Relaxed structures: P63/mmc Ru(10-10) on Fm-3m LiF(100)

2 cells of Ru(10-10) on 3 of LiF(100), with [1-210] along [011]; the film is strained by +3.9% and −1.4% in the plane and −0.7% along its normal. The learned potential PET-MAD placed the film on the substrate, for up to three pairs of terminations. DFT then relaxed up to 6 Å on each side of the interface, with the rest of the substrate held and the rest of the film rigid, and the same atoms of each slab alone.

The interface (F27Li27Ru20), relaxed in r2SCAN+rVV10:
74
Lattice="2.8046 0 0 0 8.4139 0 0 0 43.2" pbc="T T F"
F 1.407 1.402 7.533
F 1.407 4.207 7.533
F 1.407 7.011 7.533
Li 0.002 2.803 7.615
Li 0.002 5.607 7.615
Li 0.002 8.412 7.615
Li 1.407 1.404 9.549
Li 1.407 4.209 9.549
Li 1.407 7.013 9.549
F 0.003 -0.001 9.559
F 0.003 2.804 9.559
F 0.003 5.609 9.559
Li 0 0 11.548
F 1.402 1.402 11.548
Li 0 2.805 11.548
F 1.402 4.207 11.548
Li 0 5.609 11.548
F 1.402 7.012 11.548
F 0 0 13.532
Li 1.402 1.402 13.532
F 0 2.805 13.532
Li 1.402 4.207 13.532
F 0 5.609 13.532
Li 1.402 7.012 13.532
Li 0 0 15.515
F 1.402 1.402 15.515
Li 0 2.805 15.515
F 1.402 4.207 15.515
Li 0 5.609 15.515
F 1.402 7.012 15.515
F 0 0 17.498
Li 1.402 1.402 17.498
F 0 2.805 17.498
Li 1.402 4.207 17.498
F 0 5.609 17.498
Li 1.402 7.012 17.498
F 1.402 1.403 19.474
Li 2.803 2.819 19.482
F 1.402 4.224 19.491
Li 2.803 5.609 19.486
F 1.402 6.995 19.491
Li 2.804 8.4 19.482
Li 1.398 1.403 21.423
F 0 2.837 21.446
F 2.804 8.383 21.446
Li 1.401 4.217 21.508
Li 1.401 7.002 21.506
F 2.804 5.61 21.57
F 1.401 1.403 23.302
Li 2.804 0.095 23.429
Li 2.804 2.711 23.43
F 1.403 4.138 23.598
F 1.401 7.083 23.599
Li 2.801 5.61 23.684
Ru 1.403 3.547 25.948
Ru 1.401 7.676 25.948
Ru 0.001 1.405 26.654
Ru 0 5.611 26.707
Ru 0 3.504 28.171
Ru 2.804 7.719 28.17
Ru 1.402 1.405 28.923
Ru 1.402 5.612 28.948
Ru 1.403 3.506 30.516
Ru 1.403 7.718 30.517
Ru 0.001 1.405 31.242
Ru 0.001 5.612 31.242
Ru 0 3.507 32.832
Ru 0 7.715 32.832
Ru 1.402 1.404 33.58
Ru 1.402 5.611 33.58
Ru 1.406 3.506 35.114
Ru 1.406 7.713 35.114
Ru 0.002 1.402 35.752
Ru 0.002 5.609 35.752

The strained slab of P63/mmc Ru(10-10) alone (Ru20), relaxed in r2SCAN+rVV10:
20
Lattice="2.8046 0 0 0 8.4139 0 0 0 23.04" pbc="T T F"
Ru 1.406 3.512 6.608
Ru 1.406 7.719 6.608
Ru 0.004 1.408 7.31
Ru 0.004 5.615 7.31
Ru 0.004 3.512 8.82
Ru 0.004 7.719 8.82
Ru 1.406 1.408 9.577
Ru 1.406 5.615 9.577
Ru 1.406 3.512 11.151
Ru 1.406 7.719 11.151
Ru 0.004 1.409 11.883
Ru 0.004 5.615 11.883
Ru 0.003 3.511 13.473
Ru 0.003 7.718 13.473
Ru 1.406 1.407 14.221
Ru 1.406 5.614 14.221
Ru 1.409 3.51 15.755
Ru 1.409 7.716 15.755
Ru 0.005 1.405 16.393
Ru 0.005 5.612 16.393
